Relaxed surfaces of Zr4Si5Ge3 (Amm2)

Miller indices refer to the conventional cell with roughly a = 7.4 Å, b = 3.7 Å, c = 15.1 Å. A slab's termination, or an adsorbate's site, needn't be the most stable one. Unless it was free, the lattice is the bulk crystal's, which may come from another functional.

A (213) slab (15 Ge, 25 Si and 20 Zr atoms), relaxed in r2SCAN with the first 12 atoms held:
60
Lattice="9.3816 0 0 -4.4438 9.5223 0 0 0 24.7124" pbc="T T F"
Si -0.46 1.245 12.156
Zr 5.847 1.269 12.186
Ge -2.608 6.04 12.198
Zr 3.608 6.022 12.176
Si 3.024 1.411 12.361
Si 1.905 3.783 12.361
Si 0.797 6.17 12.359
Si -0.317 8.554 12.352
Zr -3.136 8.715 12.517
Zr -0.915 3.91 12.552
Ge 5.375 3.945 12.557
Ge 3.153 8.712 12.552
Ge 1.814 2.327 7.283
Si -0.509 7.052 7.342
Ge 0.554 0.205 7.63
Ge -1.67 4.957 7.555
Zr 8.09 2.256 7.675
Zr 5.903 7.036 7.681
Si 6.268 0.056 7.775
Si 5.205 2.344 7.793
Si 4.055 4.826 7.79
Si 2.987 7.127 7.783
Zr 1.274 4.958 7.922
Zr 3.483 0.157 7.951
Ge -0.499 4.135 9.799
Zr 5.869 4.156 9.818
Si -2.769 8.878 9.774
Zr 3.667 8.925 9.831
Si 4.115 1.902 10.026
Si 3.007 4.293 10.013
Si 1.896 6.673 10.017
Si 0.792 9.06 10.017
Zr 1.296 2.011 10.17
Ge 7.568 2.044 10.247
Zr -0.927 6.813 10.15
Ge 5.359 6.818 10.245
Si 6.723 3.137 14.465
Ge 4.592 7.944 14.518
Zr 3.63 3.169 14.563
Zr 1.391 7.928 14.56
Si 1.912 0.91 14.702
Si 0.81 3.292 14.698
Si -0.306 5.658 14.71
Si -1.413 8.058 14.699
Ge 5.458 1.091 14.936
Zr 8.421 1.063 14.853
Ge 3.202 5.845 14.9
Zr 6.209 5.771 14.916
Zr 3.646 0.263 16.78
Zr 1.441 5.018 16.795
Si 0.857 0.389 16.934
Si -0.281 2.833 16.923
Si -1.333 5.12 16.936
Si -2.516 7.626 16.929
Zr 6.205 2.969 17.02
Si 4.335 4.983 16.977
Zr 3.981 7.682 17.055
Ge 6.635 0.265 17.156
Ge 0.936 7.656 17.449
Ge 3.211 2.921 17.472

A (013) slab (12 Ge, 20 Si and 16 Zr atoms), relaxed in r2SCAN with the first 24 atoms held:
48
Lattice="7.4051 0 0 0 9.3816 0 0 0 25.4825" pbc="T T F"
Si 1.845 4.126 10.493
Si 5.56 4.126 10.493
Zr 1.823 1.307 10.722
Zr 5.582 1.307 10.722
Ge 1.848 7.597 10.748
Ge 5.557 7.597 10.748
Si 0 8.922 11.731
Zr 0 5.847 11.77
Zr 3.703 5.83 11.758
Ge 3.703 8.995 11.786
Si 0 3.024 11.996
Si 3.703 3.019 11.992
Si 1.845 1.905 13.487
Si 5.56 1.905 13.487
Ge 1.848 5.375 13.741
Ge 5.557 5.375 13.741
Zr 1.823 8.467 13.715
Zr 5.582 8.467 13.715
Si 0 6.7 14.725
Zr 0 3.625 14.763
Zr 3.703 3.608 14.751
Ge 3.703 6.773 14.779
Si 0 0.802 14.989
Si 3.703 0.797 14.986
Ge 1.826 0.587 7.48
Ge 5.579 0.587 7.48
Si 1.856 6.185 7.602
Si 5.549 6.185 7.602
Zr 1.828 3.517 7.885
Zr 5.578 3.517 7.885
Si 0 1.662 8.653
Ge 3.703 1.685 8.676
Zr 0 8.089 8.781
Zr 3.703 8.064 8.761
Si 0 5.283 8.976
Si 3.703 5.265 8.972
Si 1.847 9.035 16.51
Si 5.558 9.035 16.51
Zr 1.815 6.237 16.705
Zr 5.59 6.237 16.705
Ge 1.863 3.255 16.83
Ge 5.542 3.255 16.83
Zr 0 1.414 17.603
Zr 3.703 1.39 17.605
Si 0 4.333 17.88
Si 0 8.129 17.884
Si 3.703 8.116 17.877
Ge 3.703 4.372 18.083

A (211) slab (12 Ge, 20 Si and 16 Zr atoms), relaxed in r2SCAN with the first 18 atoms held:
48
Lattice="7.7602 0 0 -1.7907 10.3545 0 0 0 24.5682" pbc="T T F"
Zr 0.685 4.106 10.248
Zr -0.21 9.324 10.209
Zr 5.277 2.255 10.962
Zr 4.362 7.429 10.958
Ge 5.602 4.974 11.101
Ge 4.707 10.157 11.096
Si 3.198 0.576 11.883
Si 2.76 3.161 11.889
Si 2.303 5.744 11.892
Si 1.859 8.338 11.888
Si -0.556 3.93 12.676
Ge -1.362 9.123 12.692
Zr 0.685 1.499 12.797
Zr -0.21 6.636 12.836
Zr 4.382 4.784 13.55
Zr 3.467 9.958 13.546
Ge 5.602 2.332 13.684
Ge 4.707 7.504 13.689
Ge 0.326 4.106 7.336
Si -0.654 9.27 7.391
Zr 1.506 1.571 7.822
Zr 0.617 6.797 7.788
Ge 6.534 2.413 8.233
Ge 5.596 7.575 8.162
Zr 5.353 4.887 8.488
Zr 4.482 10.066 8.483
Si 3.675 0.633 9.295
Si 3.199 3.235 9.3
Si 2.766 5.812 9.286
Si 2.317 8.414 9.289
Si 0.273 1.422 10.121
Ge -0.566 6.613 10.127
Si 2.756 0.522 14.395
Si 2.294 3.112 14.404
Si 1.869 5.69 14.401
Si 1.401 8.279 14.412
Zr -0.298 4.03 15.356
Zr -1.176 9.181 15.398
Si 6.302 6.504 15.592
Ge 7.309 1.341 15.772
Zr 4.366 2.145 16.102
Zr 3.474 7.297 16.108
Ge 4.746 4.861 16.51
Ge 3.711 10.008 16.519
Si 2.348 0.439 16.771
Si 1.87 3.05 16.779
Si 1.395 5.631 16.768
Si 0.964 8.196 16.789

A (113) slab (12 Ge, 20 Si and 16 Zr atoms), relaxed in r2SCAN with the first 18 atoms held:
48
Lattice="8.2905 0 0 2.5143 9.0384 0 0 0 25.4099" pbc="T T F"
Ge 4.145 0.752 10.777
Zr 5.821 6.738 10.751
Si 4.983 4.054 10.969
Si 2.486 3.592 11.658
Zr 1.628 0.904 11.862
Ge 3.327 6.96 11.895
Si 9.967 8.794 12.114
Zr 9.129 5.836 12.15
Si 8.291 3.138 12.36
Si 5.805 2.668 13.05
Ge 6.64 6.038 13.285
Zr 7.5 9.008 13.27
Zr 4.145 4.898 13.526
Ge 4.983 7.95 13.553
Si 3.307 2.214 13.744
Si 0.81 1.752 14.433
Zr 2.466 8.102 14.637
Ge 1.65 5.12 14.67
Ge 7.458 0.878 7.639
Si 8.986 6.23 7.611
Ge 5.697 2.633 7.783
Zr 8.26 3.641 7.84
Zr 7.632 8.594 8.121
Si 6.686 5.811 8.298
Si 4.181 5.357 8.934
Ge 5.048 8.826 8.863
Si 0.864 1.522 9.223
Zr 3.324 2.723 9.152
Zr 2.513 7.702 9.396
Si 1.69 4.991 9.531
Si 7.477 4.495 10.297
Zr 6.67 1.8 10.459
Ge 8.333 7.862 10.541
Zr 7.444 4 14.95
Si 8.278 6.97 14.853
Si 6.614 1.309 15.114
Si 4.11 0.824 15.873
Zr 5.836 7.148 16.025
Zr 2.444 3.079 16.247
Ge 4.911 4.279 16.187
Si 1.615 0.45 16.473
Ge 3.257 6.112 16.611
Si 9.923 9.03 17.109
Zr 8.948 6.262 17.264
Zr 5.849 2.16 17.581
Ge 8.384 3.221 17.661
Si 6.676 4.901 17.663
Si 7.611 8.623 17.784

A (115) slab (15 Ge, 25 Si and 20 Zr atoms), relaxed in r2SCAN with the first 24 atoms held:
60
Lattice="8.2905 0 0 -4.1 11.2267 0 0 0 26.5661" pbc="T T F"
Zr 0.045 5.061 11.2
Ge 2.54 6.225 11.249
Si 5 1.788 11.301
Si 2.514 1.175 11.869
Ge 0.883 8.012 11.98
Zr 3.4 9.107 11.968
Zr 3.352 3.84 12.333
Si 0.028 0.549 12.422
Ge 5.841 4.993 12.364
Si 4.19 6.716 13.029
Si 1.721 11.164 12.982
Zr -1.634 7.891 13.068
Zr 6.66 2.592 13.435
Ge 0.864 3.756 13.483
Si -0.776 10.546 13.535
Si -3.262 9.933 14.103
Ge -0.793 5.543 14.215
Zr 1.724 6.638 14.203
Zr 1.676 1.372 14.567
Ge 4.165 2.524 14.598
Si 2.543 9.307 14.656
Si 0.045 8.695 15.216
Si 2.514 4.247 15.264
Zr 4.981 5.422 15.303
Ge -0.19 2.529 7.517
Zr 2.457 2.795 7.607
Si 3.258 5.313 8.005
Si 3.32 0.624 8.714
Zr 5.84 1.591 8.729
Si 0.943 4.745 8.653
Ge 4.349 8.858 8.9
Zr 1.859 7.512 9.091
Si 6.679 4.144 9.163
Ge 2.473 10.281 9.428
Si 4.175 3.645 9.614
Zr 0.803 0.401 9.702
Ge -0.74 7.593 9.928
Zr 5.01 6.341 10.117
Si 1.695 2.998 10.251
Si -0.814 2.394 10.79
Si -2.411 9.204 10.763
Zr 0.059 10.367 10.792
Zr 4.967 0.113 15.728
Ge 7.455 1.254 15.74
Si -2.433 8.083 15.728
Si 3.357 7.487 16.275
Zr 0.077 4.14 16.424
Ge 5.788 2.935 16.662
Zr 4.264 10.072 16.843
Si 0.883 6.843 16.912
Ge 2.574 0.203 17.124
Zr 3.171 2.982 17.409
Si -1.632 6.332 17.351
Si 0.768 1.623 17.503
Zr -0.802 8.879 17.79
Si 4.102 5.728 17.857
Ge 1.728 9.931 17.91
Si 1.786 5.178 18.515
Zr 2.604 7.679 18.93
Ge 5.248 7.931 19.012

A (106) slab (15 Ge, 25 Si and 20 Zr atoms), relaxed in r2SCAN with the first 30 atoms held:
60
Lattice="3.7278 0 0 -1.8639 23.4579 0 0 0 29.4011" pbc="T T F"
Si 0 2.96 11.983
Zr 1.864 20.483 12.211
Zr 1.864 10.636 12.34
Ge 0 12.649 12.256
Ge 0 18.464 12.389
Si 1.864 4.718 12.584
Si 0 6.479 13.177
Zr 0 0.525 13.42
Si 0 16.185 13.358
Zr 1.864 14.196 13.547
Ge 0 21.978 13.58
Si 1.864 8.223 13.779
Si 0 9.973 14.361
Zr 0 4.038 14.589
Ge 0 19.662 14.634
Zr 1.864 17.649 14.718
Ge 1.864 2.019 14.767
Si 1.864 11.731 14.962
Si 0 13.492 15.555
Si 0 23.198 15.736
Zr 0 7.538 15.798
Zr 1.864 21.209 15.925
Ge 1.864 5.533 15.958
Si 1.864 15.236 16.157
Si 0 16.986 16.739
Ge 1.864 3.217 17.012
Zr 0 11.051 16.967
Zr 0 1.204 17.096
Ge 1.864 9.032 17.145
Si 1.864 18.744 17.34
Ge 1.864 22.04 7.407
Zr 0 20.182 7.738
Zr 1.864 0.105 8.764
Si 0 2.009 8.924
Si 0 17.817 9.045
Si 1.864 19.353 9.628
Zr 1.864 3.609 9.96
Ge 0 5.574 9.962
Si 0 21.188 10.233
Si 1.864 22.915 10.794
Zr 1.864 16.944 11.108
Zr 1.864 7.141 11.15
Ge 0 14.842 11.231
Si 0 9.032 11.341
Si 1.864 1.206 11.4
Si 0 20.509 17.94
Si 1.864 6.861 18.049
Ge 1.864 12.618 18.111
Zr 0 14.571 18.183
Zr 0 4.789 18.251
Si 1.864 22.257 18.539
Si 1.864 0.519 19.088
Ge 1.864 16.14 19.346
Zr 0 18.09 19.359
Si 0 2.357 19.702
Si 1.864 3.898 20.292
Ge 1.864 19.656 20.542
Zr 0 21.621 20.577
Zr 1.864 1.531 21.586
Ge 1.864 23.14 21.922
